Relaxed crystal structures

NaAcS2 (P63/mmc), relaxed in r2SCAN:
{"group": "P6_3/mmc", "cell": {"a": 4.332, "c": 13.966}, "sites": [["Ac", "2a", 0, 0, 0], ["Na", "2d", "1/3", "2/3", 0.75], ["S", "4f", "1/3", "2/3", 0.1172]]}

NaAcS2 (P3m1), relaxed in r2SCAN:
{"group": "P3m1", "cell": {"a": 4.333, "c": 13.846}, "sites": [["Na", "1a", 0, 0, 0], ["Na", "1b", "1/3", "2/3", 0.5088], ["Ac", "1b", "1/3", "2/3", 0.2406], ["Ac", "1c", "2/3", "1/3", 0.7562], ["S", "1c", "2/3", "1/3", 0.1213], ["S", "1a", 0, 0, 0.36], ["S", "1a", 0, 0, 0.6368], ["S", "1b", "1/3", "2/3", 0.873]]}

NaAcS2 (R-3m), no spin, relaxed in r2SCAN:
{"group": "R-3m", "cell": {"a": 4.342, "c": 61.941}, "sites": [["Na", "3a", 0, 0, 0], ["Na", "6c", 0, 0, 0.223], ["Ac", "3b", 0, 0, 0.5], ["Ac", "6c", 0, 0, 0.3874], ["S", "6c", 0, 0, 0.3056], ["S", "6c", 0, 0, 0.0804], ["S", "6c", 0, 0, 0.1403]]}

NaLaS2 (P63/mmc), relaxed in r2SCAN:
{"group": "P6_3/mmc", "cell": {"a": 4.2, "c": 13.732}, "sites": [["La", "2a", 0, 0, 0], ["Na", "2d", "1/3", "2/3", 0.75], ["S", "4f", "1/3", "2/3", 0.115]]}

Na2Ni3S4 (R-3m), relaxed in r2SCAN:
{"group": "R-3m", "cell": {"a": 5.644, "c": 18.813}, "sites": [["Na", "6c", 0, 0, 0.0977], ["Ni", "9e", 0.5, 0, 0], ["S", "6c", 0, 0, 0.2548], ["S", "6c", 0, 0, 0.4105]]}

Na2Ni3S4 (Fddd), relaxed in r2SCAN:
{"group": "Fddd", "origin": 2, "cell": {"a": 5.852, "b": 9.5, "c": 23.347}, "sites": [["Na", "16g", 0.125, 0.125, 0.202], ["Ni", "8b", 0.125, 0.125, 0.625], ["Ni", "16g", 0.125, 0.125, 0.3768], ["S", "32h", 0.1153, 0.4515, 0.1874]]}

Na2Ni3S4 (P1), relaxed in r2SCAN:
{"group": "P1", "cell": {"a": 3.613, "b": 6.577, "c": 6.748, "alpha": 88.86, "beta": 89.83, "gamma": 89.49}, "sites": [["Na", "1a", 0, 0, 0], ["Na", "1a", 0.4902, 0.4763, 0.0025], ["Ni", "1a", 0.0059, 0.3206, 0.4036], ["Ni", "1a", 0.4645, 0.8295, 0.406], ["Ni", "1a", 0.9944, 0.6407, 0.6377], ["S", "1a", 0.498, 0.8171, 0.7389], ["S", "1a", 0.5058, 0.1524, 0.2889], ["S", "1a", 0.9719, 0.6566, 0.2897], ["S", "1a", 0.999, 0.3231, 0.7259]]}
